Relaxed point defects in TmInNi4 (F-43m)

Each is one defect in a periodic cell, named by the atoms that it adds and removes. Nearby atoms may have rearranged, and its site needn't be the most stable one. Unless it was free, the lattice is the bulk crystal's, which may come from another functional.

One interstitial H atom (HIn2Ni8Tm2), relaxed in r2SCAN with the lattice free:
13
Lattice="-3.4981 0 3.4981 0 0 6.9962 -6.9962 6.9997 6.9962" pbc="T T T"
Ni -0.838 0.791 2.668
In -1.753 1.739 5.251
Tm -3.502 3.498 7
Ni -2.669 0.791 7.833
Ni -6.128 4.383 7.872
H -1.753 1.739 8.749
Ni -6.128 6.094 9.625
Ni -4.336 2.687 11.331
Ni -7.873 6.094 11.37
In -5.252 5.239 12.247
Ni -7.873 4.383 13.123
Ni -6.167 2.687 13.162
Tm -7.001 6.979 13.996
